Relaxed structures from a DFT study of one H2 molecule in organosilicate glass (SiCOH) with one methyl group to each Si (modelled as Si22C22O33H66)

They can include metastable forms, forms that only their symmetry keeps from distorting, and reference structures, such as a clean host or a free molecule. Many lattices were held, and may come from another functional. Learned potentials proposed many of the starting structures, and made any amorphous part.

A cell of the film with one added H2 (22 C, 68 H, 33 O and 22 Si atoms), relaxed in r2SCAN+rVV10:
145
Lattice="11.7805 -0.0868 0.4694 -0.0951 12.0112 -0.5051 0.4679 -0.5009 11.1745" pbc="T T T"
O 1.066 5.576 0.083
O 0.875 10.726 0.271
C 10.498 0.221 0.562
H 10.95 1.218 0.566
Si 2.462 10.795 0.639
H 7.91 9.406 0.676
Si 2.554 5.674 0.75
H 2.769 1.217 0.894
H 10.128 3.529 0.973
H 5.533 8.859 0.977
H 9.264 5.062 1.128
O 2.827 7.229 1.107
C 8.776 8.866 1.071
H 7.236 11.714 1.07
O 7.142 2.699 1.19
H 10.157 0.005 1.579
C 3.12 0.47 1.613
H 4.214 0.493 1.577
H 8.399 7.995 1.617
C 9.568 4.161 1.672
H 9.281 9.526 1.778
H 5.668 7.338 1.865
C 5.273 8.36 1.917
O 2.747 9.757 1.857
H 2.564 3.558 2.039
H 0.798 1.592 2.098
C 6.776 11.851 2.054
Si 3.438 8.309 2.172
C 2.722 4.619 2.253
H 6.045 0.545 2.431
Si 8.103 3.282 2.38
H 6.367 10.896 2.39
H 10.263 4.476 2.455
H 2.805 0.768 2.616
H 3.747 4.72 2.631
H 5.791 8.873 2.733
C 0.156 2.093 2.825
H 0.411 3.156 2.841
H 6.758 5.278 2.919
H 10.901 1.919 2.958
H 2.038 4.913 3.055
H 11.287 9.07 3.063
O 8.614 1.984 3.247
O 9.242 11.541 3.433
C 7.06 4.371 3.457
Si 8.072 0.539 3.756
H 6.152 3.841 3.764
H 9.794 8.484 3.822
C 3.005 7.831 3.906
H 1.922 7.729 4.035
C 10.687 9.096 3.98
H 3.42 11.19 4.148
H 3.47 6.879 4.178
H 7.584 4.675 4.369
H 4.676 0.501 4.482
Si 0.28 1.376 4.505
Si 10.286 10.827 4.466
O 11.66 11.693 4.484
H 3.358 8.584 4.621
H 10.141 5.716 4.748
H 11.271 8.631 4.781
H 7.517 8.838 4.885
H 9.975 5.041 5.016
O 1.758 1.592 5.133
H 4.066 4.857 5.078
C 4.076 -0.058 5.207
O 7.344 0.736 5.2
H 0.686 4.893 5.176
H 6.668 10.33 5.314
H 1.364 9.864 5.37
H 4.667 11.452 5.391
C 7.161 9.444 5.727
O 10.942 2.015 5.897
H 5.49 5.537 5.885
O 9.61 10.874 5.958
Si 2.918 1.037 6.128
C 4.533 5.031 6.051
C 1.105 4.967 6.185
H 1.739 5.858 6.215
H 6.411 8.855 6.263
O 6.216 2.827 6.359
H 1.731 4.086 6.351
H 7.7 6.545 6.383
C 1.081 9.65 6.405
Si 7.193 1.562 6.574
H 3.887 5.701 6.623
H 1.277 8.592 6.599
O 3.637 2.364 6.723
Si 8.578 9.94 6.807
Si 4.825 3.446 6.939
H 11.783 9.72 6.966
O 8.614 2.076 7.107
Si 10.204 2.308 7.307
H 8.278 5.134 7.276
O 9.413 8.652 7.315
O 2.242 0.229 7.368
C 7.987 6.183 7.376
O 10.379 3.893 7.618
Si 1.972 10.774 7.555
O 6.507 0.592 7.683
O 10.829 6.485 7.689
H 5.179 7.837 7.785
Si 11.518 5.018 7.872
O 3.452 10.184 7.912
H 7.108 6.232 8.024
Si 9.396 7.188 8.022
O 8.076 10.782 8.114
H 10.711 0.23 8.505
O 4.956 3.723 8.533
H 1.449 7.683 8.506
C 10.855 1.299 8.689
H 11.925 1.471 8.848
H 2.804 6.583 8.845
C 5.351 8.215 8.798
H 7.677 3.76 8.927
O 1.148 11.002 8.935
Si 6.99 -0.191 9.025
H 6.433 8.301 8.952
Si 4.526 9.842 9.085
O 5.632 11.037 9.13
H 2.115 2.856 9.215
C 1.964 7.126 9.295
O 12.03 4.833 9.413
H 2.981 1.343 9.504
H 4.979 7.459 9.498
H 10.329 1.554 9.614
O 9.317 7.398 9.634
C 2.816 2.352 9.889
Si 4.385 3.307 10.002
C 7.968 3.708 9.979
H 9.06 3.662 10.023
H 2.372 7.845 10.01
O 7.557 0.855 10.117
Si 0.795 5.946 10.094
O 11.259 9.086 10.316
H 7.655 4.648 10.451
O 3.786 9.802 10.521
Si 12.07 10.445 10.7
Si 7.159 2.283 10.815
O 5.536 2.441 10.761
O 4.13 4.7 10.82
Si 10.315 7.865 10.84
H 2.317 2.276 10.862
H 10.093 -0.259 11.076
O 11.301 6.625 11.233

A cell of the film with one added H2 (22 C, 68 H, 33 O and 22 Si atoms), relaxed in r2SCAN+rVV10:
145
Lattice="11.7805 -0.0868 0.4694 -0.0951 12.0112 -0.5051 0.4679 -0.5009 11.1745" pbc="T T T"
O 1.072 5.566 0.051
O 0.865 10.718 0.282
C 10.487 0.204 0.56
H 10.939 1.2 0.57
H 7.903 9.327 0.71
Si 2.45 10.799 0.657
Si 2.547 5.673 0.75
H 2.753 1.223 0.918
H 10.115 3.471 0.94
H 5.49 8.906 0.906
H 9.286 5.024 1.096
O 2.795 7.23 1.12
C 8.789 8.803 1.083
H 7.226 11.669 1.099
O 7.095 2.741 1.221
H 10.14 -0.016 1.576
C 3.101 0.475 1.637
H 4.195 0.497 1.603
C 9.578 4.12 1.642
H 8.444 7.919 1.629
H 5.655 7.344 1.713
C 5.269 8.364 1.831
H 9.295 9.466 1.786
O 2.738 9.758 1.871
H 2.553 3.551 2.03
H 0.779 1.584 2.11
C 6.757 11.844 2.073
C 2.717 4.61 2.247
Si 3.445 8.311 2.161
H 6.045 0.553 2.419
Si 8.106 3.288 2.387
H 10.291 4.426 2.412
H 6.32 10.908 2.429
H 2.785 0.772 2.64
H 3.749 4.703 2.611
H 5.827 8.836 2.646
C 0.144 2.09 2.839
H 0.403 3.153 2.847
H 11.678 6.273 2.837
H 10.887 1.915 2.981
H 6.845 5.329 2.976
H 2.045 4.903 3.058
H 11.258 9.07 3.095
O 8.595 1.977 3.245
O 9.227 11.544 3.449
C 7.151 4.417 3.504
H 11.685 6.336 3.581
Si 8.055 0.538 3.77
H 6.249 3.918 3.872
C 3.074 7.835 3.909
H 9.775 8.488 3.871
C 10.665 9.105 4.016
H 1.995 7.737 4.071
H 3.543 6.879 4.164
H 3.421 11.164 4.177
H 7.74 4.71 4.38
H 4.677 0.473 4.497
Si 0.278 1.374 4.52
Si 10.271 10.838 4.488
O 11.65 11.694 4.497
H 3.454 8.585 4.612
H 11.259 8.648 4.814
H 7.475 8.882 4.919
O 1.764 1.579 5.135
H 4.075 4.829 5.056
H 0.54 4.894 5.08
C 4.077 -0.078 5.227
O 7.331 0.743 5.217
H 1.371 9.867 5.375
H 6.631 10.365 5.387
H 4.666 11.44 5.419
C 7.137 9.476 5.777
O 10.956 2.019 5.924
H 5.449 5.556 5.91
C 4.506 5.018 6.044
H 1.677 5.85 6.039
O 9.597 10.902 5.98
Si 2.916 1.024 6.138
C 1.032 4.966 6.058
H 1.658 4.077 6.178
H 7.722 6.548 6.345
H 6.404 8.877 6.325
O 6.216 2.833 6.384
C 1.11 9.628 6.411
Si 7.191 1.565 6.594
H 3.818 5.665 6.594
H 1.347 8.575 6.586
O 3.636 2.351 6.731
Si 8.574 9.964 6.835
Si 4.814 3.444 6.945
H 11.807 9.658 6.987
O 8.615 2.074 7.119
Si 10.203 2.316 7.325
H 8.265 5.143 7.272
C 7.986 6.197 7.349
O 9.411 8.67 7.324
O 2.235 0.221 7.379
O 10.367 3.905 7.627
Si 1.979 10.765 7.566
O 6.513 0.597 7.71
O 10.825 6.496 7.663
Si 11.518 5.028 7.823
H 5.157 7.811 7.843
O 3.466 10.193 7.93
H 7.095 6.268 7.977
Si 9.392 7.196 8.009
O 8.091 10.801 8.152
H 10.722 0.248 8.533
O 4.933 3.74 8.536
H 1.472 7.717 8.514
C 10.854 1.318 8.715
H 2.835 6.627 8.846
C 5.355 8.217 8.839
H 11.921 1.502 8.877
H 7.646 3.76 8.935
O 1.145 10.981 8.941
H 6.44 8.311 8.963
Si 6.997 -0.178 9.057
Si 4.531 9.849 9.111
H 2.091 2.874 9.226
O 5.644 11.037 9.158
O 12.1 4.847 9.339
C 1.986 7.152 9.298
H 2.961 1.361 9.511
H 10.321 1.57 9.636
O 9.312 7.385 9.623
H 5.004 7.479 9.569
C 2.795 2.37 9.897
Si 4.369 3.319 10.005
C 7.939 3.721 9.987
H 9.031 3.681 10.029
H 2.377 7.862 10.03
Si 0.82 5.944 10.055
O 7.553 0.869 10.153
O 11.254 9.068 10.325
H 7.62 4.665 10.449
O 3.781 9.818 10.541
Si 12.064 10.429 10.706
Si 7.135 2.3 10.837
O 5.512 2.44 10.76
O 4.137 4.713 10.828
Si 10.315 7.836 10.831
H 2.3 2.292 10.872
H 10.086 -0.275 11.069
O 11.304 6.588 11.19

A cell of the film with one added H2 (22 C, 68 H, 33 O and 22 Si atoms), relaxed in r2SCAN+rVV10:
145
Lattice="11.7805 -0.0868 0.4694 -0.0951 12.0112 -0.5051 0.4679 -0.5009 11.1745" pbc="T T T"
O 1.134 5.636 0.044
H 5.888 6.729 0.058
O 0.825 10.824 0.26
C 10.408 0.24 0.513
H 10.83 1.249 0.513
H 7.915 9.396 0.649
Si 2.631 5.682 0.698
Si 2.406 10.81 0.654
H 2.927 1.212 0.986
H 7.336 11.795 1.018
H 10.256 3.578 1.106
O 3.008 7.213 1.073
C 8.778 8.855 1.053
O 7.245 2.707 1.182
H 9.349 5.091 1.186
H 10.067 0.02 1.53
H 5.575 8.96 1.464
H 8.398 7.98 1.591
C 3.143 0.428 1.719
H 4.233 0.347 1.779
C 9.638 4.204 1.759
H 9.274 9.513 1.769
O 2.591 9.705 1.83
H 2.597 3.54 1.937
H 0.75 1.417 2.041
C 2.752 4.594 2.183
Si 3.321 8.306 2.249
H 6.462 10.907 2.29
H 6.104 0.562 2.373
Si 8.148 3.316 2.402
C 5.149 8.554 2.386
C 6.944 -0.126 2.499
H 10.276 4.545 2.583
H 3.763 4.681 2.601
H 5.657 7.606 2.597
H 2.771 0.742 2.696
H 0.49 3.041 2.71
C 0.171 1.996 2.761
H 6.747 5.293 2.813
H 10.9 1.87 2.937
H 2.038 4.869 2.964
H 11.279 9.056 3.097
H 5.375 9.242 3.208
O 8.621 2.031 3.31
C 7.07 4.433 3.413
O 9.278 11.573 3.427
Si 8.097 0.557 3.749
H 6.176 3.901 3.755
H 9.755 8.505 3.821
H 1.562 7.624 3.875
C 2.651 7.734 3.875
C 10.658 9.096 3.999
H 3.092 6.771 4.151
H 3.424 11.117 4.199
H 7.588 4.806 4.303
H 4.711 0.396 4.497
Si 0.311 1.356 4.472
Si 10.282 10.833 4.48
O 11.667 11.68 4.529
H 2.917 8.446 4.664
H 11.209 8.619 4.816
H 7.483 8.801 4.895
O 1.806 1.572 5.063
H 0.64 4.935 5.121
H 4.088 4.859 5.056
C 4.089 -0.121 5.234
O 7.336 0.686 5.186
H 6.67 10.321 5.288
H 1.271 9.905 5.375
H 4.658 11.402 5.449
C 7.14 9.433 5.723
O 11.009 2.061 5.852
H 5.485 5.555 5.897
C 4.541 5.021 6.039
O 9.576 10.882 5.958
Si 2.933 1.022 6.099
C 1.092 4.982 6.119
H 1.741 5.862 6.146
H 1.708 4.087 6.247
O 6.243 2.816 6.296
H 6.376 8.874 6.271
H 7.666 6.554 6.399
C 1.036 9.672 6.418
Si 7.219 1.554 6.54
H 3.871 5.661 6.62
H 1.265 8.618 6.593
O 3.664 2.349 6.683
Si 8.556 9.931 6.802
Si 4.857 3.425 6.898
O 8.654 2.08 7.018
H 11.736 9.709 7.017
O 2.214 0.254 7.34
Si 10.239 2.314 7.253
H 8.258 5.133 7.271
O 9.405 8.649 7.304
C 7.974 6.183 7.384
Si 1.933 10.811 7.548
O 10.406 3.89 7.611
O 6.547 0.625 7.69
O 10.823 6.484 7.651
Si 11.536 5.028 7.84
H 5.13 7.879 7.8
O 3.41 10.224 7.92
H 7.107 6.23 8.049
Si 9.395 7.184 8.008
O 8.044 10.75 8.118
H 10.798 0.208 8.377
O 5.024 3.675 8.494
H 1.471 7.74 8.475
C 10.868 1.272 8.621
H 2.837 6.656 8.822
C 5.315 8.264 8.808
H 11.914 1.496 8.851
H 7.828 3.677 8.885
H 6.398 8.353 8.949
O 1.103 11.061 8.919
Si 6.99 -0.188 9.028
Si 4.487 9.89 9.093
O 5.596 11.085 9.117
H 2.201 2.757 9.205
C 1.986 7.187 9.266
O 12.081 4.87 9.374
H 3.111 1.277 9.526
H 10.275 1.448 9.523
H 4.954 7.515 9.518
O 9.336 7.389 9.622
C 2.918 2.29 9.889
C 8.112 3.638 9.938
Si 4.463 3.287 9.972
H 9.2 3.539 9.99
H 2.381 7.907 9.985
O 7.591 0.82 10.136
Si 0.837 5.986 10.057
O 11.254 9.108 10.304
H 7.847 4.601 10.385
O 3.746 9.86 10.531
O 4.178 4.696 10.748
Si 12.024 10.495 10.678
Si 7.248 2.273 10.811
O 5.63 2.479 10.766
Si 10.33 7.871 10.825
H 2.428 2.22 10.866
H 10.01 -0.273 11.02
H 6.995 6.579 11.071
O 11.335 6.643 11.21

A cell of the film with one added H2 (22 C, 68 H, 33 O and 22 Si atoms), relaxed in r2SCAN+rVV10:
145
Lattice="11.7805 -0.0868 0.4694 -0.0951 12.0112 -0.5051 0.4679 -0.5009 11.1745" pbc="T T T"
O 1.061 5.572 0.013
O 0.841 10.75 0.289
C 10.442 0.201 0.551
H 10.892 1.197 0.565
Si 2.536 5.685 0.703
H 7.884 9.32 0.723
Si 2.425 10.814 0.672
H 10.231 3.37 0.9
H 2.802 1.241 0.988
H 9.455 4.953 1.024
H 5.492 8.873 0.992
O 2.798 7.239 1.071
C 8.766 8.789 1.093
H 7.305 11.725 1.051
O 7.159 2.792 1.233
H 10.084 -0.018 1.563
C 9.72 4.052 1.588
H 8.417 7.904 1.635
H 4.195 0.446 1.701
C 3.101 0.467 1.699
H 9.275 9.448 1.8
H 5.636 7.353 1.882
C 5.23 8.37 1.929
O 2.696 9.749 1.868
H 2.554 3.564 1.98
H 0.717 1.4 2.085
C 2.689 4.626 2.204
Si 3.393 8.301 2.164
H 10.447 4.358 2.347
H 6.4 10.903 2.343
H 6.084 0.553 2.371
Si 8.212 3.32 2.372
C 6.907 -0.149 2.524
H 3.704 4.742 2.605
H 2.766 0.753 2.699
C 0.159 1.992 2.811
H 0.506 3.027 2.759
H 5.733 8.89 2.752
H 7.124 5.47 2.888
H 10.886 1.89 2.996
H 1.983 4.902 2.994
H 11.216 9.042 3.123
O 8.615 2.006 3.271
H 4.579 2.511 3.305
C 7.403 4.58 3.465
O 9.243 11.563 3.457
Si 8.07 0.554 3.756
H 5.048 2.487 3.884
C 2.947 7.792 3.885
H 9.714 8.491 3.89
H 6.507 4.194 3.957
H 1.862 7.695 4.005
C 10.619 9.087 4.041
H 3.403 6.831 4.144
H 8.099 4.896 4.252
H 3.362 11.061 4.252
Si 0.301 1.335 4.514
Si 10.254 10.831 4.51
O 11.65 11.661 4.543
H 4.71 0.281 4.569
H 3.3 8.529 4.616
H 11.196 8.617 4.844
H 7.466 8.87 4.941
H 0.504 4.972 5.042
O 1.799 1.539 5.101
H 4.059 4.823 5.077
O 7.306 0.732 5.188
C 4.051 -0.202 5.295
H 1.327 9.87 5.38
H 6.623 10.368 5.359
H 4.579 11.293 5.527
C 7.111 9.483 5.779
O 11.003 2.028 5.909
C 1.006 5.015 6.016
H 5.406 5.565 5.964
H 1.655 5.895 6.014
O 9.562 10.91 5.992
Si 2.919 0.981 6.14
H 1.627 4.119 6.11
C 4.474 5.001 6.074
O 6.223 2.842 6.337
H 6.36 8.899 6.318
H 7.67 6.571 6.361
C 1.084 9.621 6.417
Si 7.196 1.573 6.559
H 3.767 5.619 6.632
H 1.345 8.572 6.583
O 3.66 2.303 6.719
Si 8.537 9.975 6.849
Si 4.818 3.414 6.938
O 8.632 2.079 7.05
H 11.78 9.627 7.007
Si 10.213 2.326 7.29
H 8.235 5.156 7.259
O 9.376 8.682 7.337
O 2.187 0.227 7.385
C 7.951 6.208 7.356
O 10.361 3.917 7.591
Si 1.942 10.769 7.571
O 6.526 0.635 7.705
O 10.791 6.511 7.662
Si 11.501 5.049 7.794
H 5.159 7.859 7.864
O 3.432 10.21 7.941
H 7.068 6.262 7.999
Si 9.358 7.206 8.014
O 8.055 10.812 8.167
H 10.742 0.261 8.498
O 4.971 3.672 8.533
H 1.452 7.731 8.488
C 10.835 1.332 8.698
H 11.889 1.544 8.907
H 7.675 3.76 8.927
H 2.83 6.674 8.867
C 5.355 8.272 8.858
O 1.103 10.982 8.942
H 6.439 8.377 8.978
Si 6.98 -0.141 9.061
Si 4.509 9.895 9.119
H 2.135 2.796 9.22
O 5.6 11.106 9.15
O 12.099 4.86 9.303
C 1.956 7.184 9.29
H 3.027 1.307 9.553
H 10.255 1.556 9.598
O 9.278 7.396 9.628
H 5.012 7.535 9.592
C 2.838 2.321 9.913
Si 4.392 3.304 10.009
C 7.972 3.736 9.978
H 9.064 3.685 10.016
Si 0.8 5.954 10.028
H 2.313 7.908 10.026
O 7.55 0.895 10.163
O 11.234 9.062 10.345
H 7.666 4.689 10.428
O 3.763 9.86 10.551
Si 12.032 10.433 10.713
O 5.543 2.483 10.817
O 4.123 4.722 10.779
Si 10.288 7.83 10.835
H 2.332 2.258 10.883
Si 7.167 2.332 10.856
H 10.052 -0.283 11.047
O 11.272 6.572 11.167

A cell of the film with one added H2 (22 C, 68 H, 33 O and 22 Si atoms), relaxed in r2SCAN+rVV10:
145
Lattice="11.7805 -0.0868 0.4694 -0.0951 12.0112 -0.5051 0.4679 -0.5009 11.1745" pbc="T T T"
O 1.158 5.651 0.016
O 0.8 10.838 0.276
C 10.397 0.263 0.512
H 10.827 1.269 0.505
Si 2.684 5.679 0.602
H 7.837 9.268 0.639
Si 2.378 10.817 0.683
O 3.102 7.208 0.955
H 7.306 11.68 1.025
H 2.921 1.212 1.082
H 10.247 3.559 1.109
C 8.732 8.789 1.05
O 7.232 2.7 1.183
H 9.345 5.073 1.22
H 10.054 0.054 1.531
H 8.411 7.894 1.594
C 3.1 0.416 1.813
H 2.76 3.51 1.782
C 9.635 4.175 1.776
H 9.181 9.484 1.764
O 2.56 9.665 1.808
H 4.185 0.324 1.917
H 5.55 8.661 1.882
H 0.688 1.379 2.033
C 6.812 11.827 1.991
C 2.846 4.564 2.066
Si 3.16 8.214 2.248
H 6.095 0.528 2.332
H 6.388 10.874 2.321
Si 8.14 3.285 2.409
H 3.843 4.693 2.507
H 10.277 4.5 2.603
H 0.552 3.016 2.702
H 2.692 0.721 2.778
C 0.159 1.997 2.761
H 2.103 4.764 2.841
C 4.935 8.397 2.75
H 6.798 5.294 2.867
H 10.885 1.939 2.951
H 11.233 9.028 3.078
H 1.138 7.161 3.174
H 5.323 7.457 3.161
O 8.601 1.98 3.291
C 7.08 4.401 3.439
O 9.261 11.52 3.386
H 5.065 9.172 3.513
C 2.093 7.51 3.584
Si 8.078 0.504 3.729
H 6.164 3.889 3.749
H 9.726 8.478 3.833
C 10.634 9.068 3.994
H 2.583 6.661 4.07
H 3.417 11.093 4.229
H 7.597 4.724 4.349
H 1.872 8.247 4.357
H 4.698 0.376 4.513
Si 0.282 1.34 4.467
Si 10.261 10.807 4.461
O 11.64 11.663 4.504
H 11.205 8.587 4.795
H 7.467 8.839 4.888
O 1.773 1.54 5.068
H 0.682 4.924 5.12
H 4.099 4.932 5.075
O 7.351 0.629 5.182
C 4.075 -0.133 5.254
H 1.327 9.942 5.384
H 6.566 10.263 5.415
H 4.641 11.404 5.48
H 4.028 8.056 5.641
O 10.979 2.04 5.85
C 7.127 9.393 5.771
H 5.517 5.56 5.937
O 9.554 10.882 5.937
Si 2.913 1.017 6.101
C 1.109 4.957 6.129
C 4.564 5.036 6.06
H 3.852 8.599 6.121
O 6.208 2.767 6.193
H 1.77 5.828 6.179
H 1.709 4.053 6.27
H 7.788 6.514 6.307
H 6.44 8.745 6.322
C 1.055 9.7 6.416
Si 7.206 1.538 6.505
O 3.63 2.368 6.642
H 1.249 8.638 6.59
H 3.913 5.659 6.679
Si 8.554 9.934 6.81
Si 4.86 3.4 6.85
O 8.618 2.113 6.999
H 11.756 9.768 6.984
Si 10.207 2.321 7.245
H 8.242 5.143 7.326
C 8.001 6.21 7.338
O 9.431 8.675 7.322
O 2.217 0.267 7.367
O 10.397 3.896 7.599
O 10.841 6.49 7.619
Si 1.941 10.821 7.571
O 6.534 0.63 7.672
Si 11.536 5.027 7.826
H 7.091 6.348 7.929
H 5.139 7.845 7.943
Si 9.418 7.194 7.991
O 3.421 10.237 7.95
O 8.045 10.774 8.116
H 10.704 0.219 8.412
O 5.087 3.58 8.446
H 1.431 7.776 8.47
C 10.819 1.286 8.626
H 11.878 1.476 8.828
H 2.818 6.706 8.772
H 7.792 3.76 8.927
C 5.344 8.298 8.916
O 1.09 11.052 8.931
Si 6.994 -0.158 9.019
H 6.429 8.415 9.019
Si 4.499 9.928 9.134
O 5.604 11.127 9.134
H 2.216 2.68 9.154
C 1.969 7.217 9.241
O 12.072 4.882 9.365
H 3.14 1.223 9.534
H 10.253 1.508 9.535
O 9.356 7.365 9.607
H 5.012 7.592 9.685
C 2.936 2.247 9.856
Si 4.477 3.251 9.916
C 8.06 3.72 9.984
Si 0.841 6 10.041
H 2.369 7.932 9.964
O 7.611 0.873 10.098
H 9.151 3.679 10.053
O 11.221 9.12 10.334
H 7.732 4.663 10.441
O 4.181 4.696 10.61
O 3.734 9.931 10.555
Si 12.002 10.504 10.692
H 2.446 2.208 10.835
Si 7.239 2.299 10.813
O 5.617 2.469 10.775
Si 10.319 7.857 10.83
H 9.998 -0.248 11.019
O 11.347 6.649 11.217

A cell of the film with one added H2 (22 C, 68 H, 33 O and 22 Si atoms), relaxed in r2SCAN+rVV10:
145
Lattice="11.7805 -0.0868 0.4694 -0.0951 12.0112 -0.5051 0.4679 -0.5009 11.1745" pbc="T T T"
O 1.097 5.576 0.104
O 0.895 10.715 0.332
C 10.53 0.225 0.621
H 10.993 1.216 0.631
H 7.921 9.346 0.746
Si 2.481 10.803 0.703
Si 2.579 5.686 0.785
H 10.146 3.454 0.949
H 2.756 1.225 0.951
H 5.521 8.897 0.967
H 9.348 5.02 1.137
C 8.804 8.824 1.127
H 7.225 11.671 1.143
O 2.817 7.239 1.172
O 7.129 2.736 1.258
H 10.181 0.009 1.636
H 4.217 0.52 1.619
C 3.124 0.486 1.669
C 9.627 4.101 1.665
H 8.455 7.939 1.67
H 5.678 7.338 1.783
H 9.301 9.489 1.836
C 5.295 8.36 1.894
O 2.776 9.77 1.921
H 2.612 3.546 2.034
C 6.766 11.852 2.121
H 0.834 1.625 2.17
Si 3.47 8.317 2.216
C 2.776 4.603 2.265
Si 8.15 3.283 2.416
H 10.351 4.38 2.436
H 6.059 0.568 2.474
H 6.325 10.921 2.484
H 3.813 4.695 2.614
H 2.818 0.784 2.675
H 5.853 8.835 2.708
C 0.182 2.118 2.893
H 0.435 3.182 2.919
H 11.724 6.235 2.923
H 10.932 1.942 3.015
H 6.906 5.334 2.994
H 2.115 4.881 3.091
H 11.292 9.082 3.132
O 8.634 1.97 3.273
C 7.212 4.427 3.53
O 9.244 11.533 3.482
H 11.682 6.318 3.663
Si 8.08 0.539 3.806
H 6.312 3.94 3.918
H 9.817 8.483 3.911
C 3.087 7.843 3.962
H 2.006 7.754 4.12
C 10.701 9.11 4.055
H 3.546 6.883 4.217
H 3.437 11.203 4.205
H 7.816 4.728 4.394
H 4.678 0.525 4.526
Si 10.292 10.84 4.525
O 11.664 11.709 4.533
Si 0.288 1.389 4.569
H 3.472 8.588 4.669
H 11.301 8.659 4.851
H 7.521 8.879 4.943
H 4.099 4.849 5.095
O 1.761 1.595 5.212
H 0.606 4.885 5.156
C 4.091 -0.039 5.257
O 7.369 0.754 5.256
H 1.43 9.853 5.426
H 6.661 10.357 5.398
H 4.694 11.477 5.435
C 7.166 9.471 5.796
H 5.481 5.571 5.94
O 10.944 2.025 5.955
O 9.616 10.903 6.017
C 1.075 4.975 6.142
C 4.534 5.039 6.081
H 1.712 5.865 6.126
Si 2.935 1.046 6.192
H 1.707 4.094 6.29
H 6.427 8.868 6.332
O 6.229 2.844 6.394
H 7.727 6.563 6.412
C 1.1 9.675 6.455
Si 7.207 1.582 6.626
H 3.854 5.694 6.63
H 1.225 8.611 6.674
O 3.652 2.379 6.778
Si 8.587 9.97 6.87
Si 4.839 3.463 6.978
H 11.81 9.81 6.975
O 8.621 2.098 7.174
H 8.288 5.155 7.322
O 2.283 0.233 7.441
Si 10.212 2.33 7.366
C 8.005 6.207 7.41
O 9.424 8.683 7.379
Si 2.002 10.776 7.617
O 6.516 0.619 7.739
O 10.389 3.916 7.67
O 10.844 6.508 7.699
Si 11.536 5.041 7.88
H 5.236 7.843 7.881
O 3.476 10.172 7.974
H 7.121 6.267 8.05
Si 9.415 7.208 8.059
O 8.088 10.815 8.175
H 1.515 7.705 8.545
H 10.726 0.257 8.568
O 4.984 3.75 8.569
C 10.87 1.326 8.749
H 11.94 1.5 8.902
H 2.867 6.613 8.909
C 5.404 8.24 8.887
H 7.686 3.8 8.994
H 6.484 8.344 9.038
O 1.176 10.998 8.997
Si 7.001 -0.158 9.084
Si 4.554 9.858 9.153
O 5.642 11.07 9.189
H 2.129 2.892 9.259
C 2.016 7.151 9.344
O 12.093 4.867 9.407
H 3.005 1.382 9.538
H 5.043 7.49 9.599
H 10.348 1.581 9.676
O 9.35 7.39 9.675
C 2.835 2.389 9.928
Si 4.405 3.344 10.037
C 7.983 3.741 10.043
H 9.075 3.687 10.079
Si 0.84 5.959 10.113
H 2.406 7.87 10.067
O 7.568 0.889 10.175
O 11.275 9.089 10.373
H 7.679 4.68 10.523
O 3.811 9.821 10.587
O 5.545 2.474 10.807
O 4.16 4.745 10.845
Si 12.094 10.442 10.76
H 2.342 2.307 10.902
Si 7.167 2.316 10.875
Si 10.342 7.855 10.886
H 10.129 -0.244 11.131
O 11.339 6.618 11.261
